Relaxed structures: I4/mmm Ba2ZrS4(001) on Fm-3m HoN(100)

1 cell of Ba2ZrS4(001) on 2 of HoN(100), with [100] along [001]; the film is strained by −2.3% and −2.3% in the plane and +1.4% along its normal. The learned potential PET-MAD placed the film on the substrate, for up to three pairs of terminations. DFT then relaxed up to 6 Å on each side of the interface, with the rest of the substrate held and the rest of the film rigid, and the same atoms of each slab alone.

The interface (6 Ba, 20 Ho, 20 N, 12 S and 3 Zr atoms), relaxed in r2SCAN+rVV10:
61
Lattice="3.4255 3.4255 0 -3.4255 3.4255 0 0 0 60.48" pbc="T T F"
N -0.004 3.423 7.296
N 3.421 3.423 7.296
Ho -1.713 5.136 7.254
Ho 1.712 5.136 7.254
N 1.709 1.713 9.63
Ho -3.423 3.425 9.649
Ho 0.002 3.425 9.649
N 1.709 5.138 9.63
N 0 0 12.118
Ho -1.713 1.713 12.118
Ho 1.713 1.713 12.118
N 0 3.425 12.118
Ho 0 0 14.54
N -1.713 1.713 14.54
N 1.713 1.713 14.54
Ho 0 3.425 14.54
N 0 0 16.962
Ho -1.713 1.713 16.962
Ho 1.713 1.713 16.962
N 0 3.425 16.962
Ho 0 0 19.384
N -1.713 1.713 19.384
N 1.713 1.713 19.384
Ho 0 3.425 19.384
N 0 0 21.806
Ho -1.713 1.713 21.806
Ho 1.713 1.713 21.806
N 0 3.425 21.806
Ho 0 0 24.229
N -1.713 1.713 24.229
N 1.713 1.713 24.229
Ho 0 3.425 24.229
N 0.013 0.013 26.655
Ho 1.712 1.711 26.651
N -0.009 3.417 26.678
Ho 1.709 5.134 26.657
N 1.761 1.763 28.922
Ho -0.01 3.415 28.96
N 1.677 5.102 29.042
Ho -3.419 3.431 29.096
S -2.679 4.162 31.969
Ba 0.984 4.4 32.334
S -0.828 2.587 34.561
Zr -2.573 4.268 34.569
S -0.866 5.975 34.591
Ba 0.832 4.248 36.869
S -2.596 4.245 37.186
S 0.83 4.243 39.962
Ba -2.594 4.248 40.279
S -0.883 2.536 42.57
Zr 0.831 4.248 42.573
S -0.881 5.961 42.569
Ba -2.593 4.248 44.863
S 0.83 4.245 45.18
S -2.595 4.243 47.956
Ba 0.831 4.248 48.273
S -0.885 2.528 50.555
Zr -2.592 4.246 50.595
S -0.881 5.956 50.558
Ba 0.836 4.244 52.753
S -2.595 4.241 53.161

The strained slab of I4/mmm Ba2ZrS4(001) alone (6 Ba, 12 S and 3 Zr atoms), relaxed in r2SCAN+rVV10:
21
Lattice="3.4255 3.4255 0 -3.4255 3.4255 0 0 0 34.56" pbc="T T F"
S -2.583 4.253 6.679
Ba 0.845 4.262 7.075
Zr -2.582 4.257 9.247
S -0.869 2.545 9.29
S -0.871 5.971 9.288
Ba 0.845 4.258 11.579
S -2.583 4.255 11.896
S 0.843 4.253 14.672
Ba -2.582 4.258 14.989
S -0.871 2.546 17.28
Zr 0.843 4.258 17.283
S -0.868 5.971 17.279
Ba -2.581 4.258 19.573
S 0.842 4.255 19.89
S -2.583 4.253 22.666
Ba 0.844 4.258 22.983
S -0.873 2.538 25.265
Zr -2.58 4.256 25.305
S -0.868 5.966 25.268
Ba 0.849 4.254 27.463
S -2.583 4.25 27.871
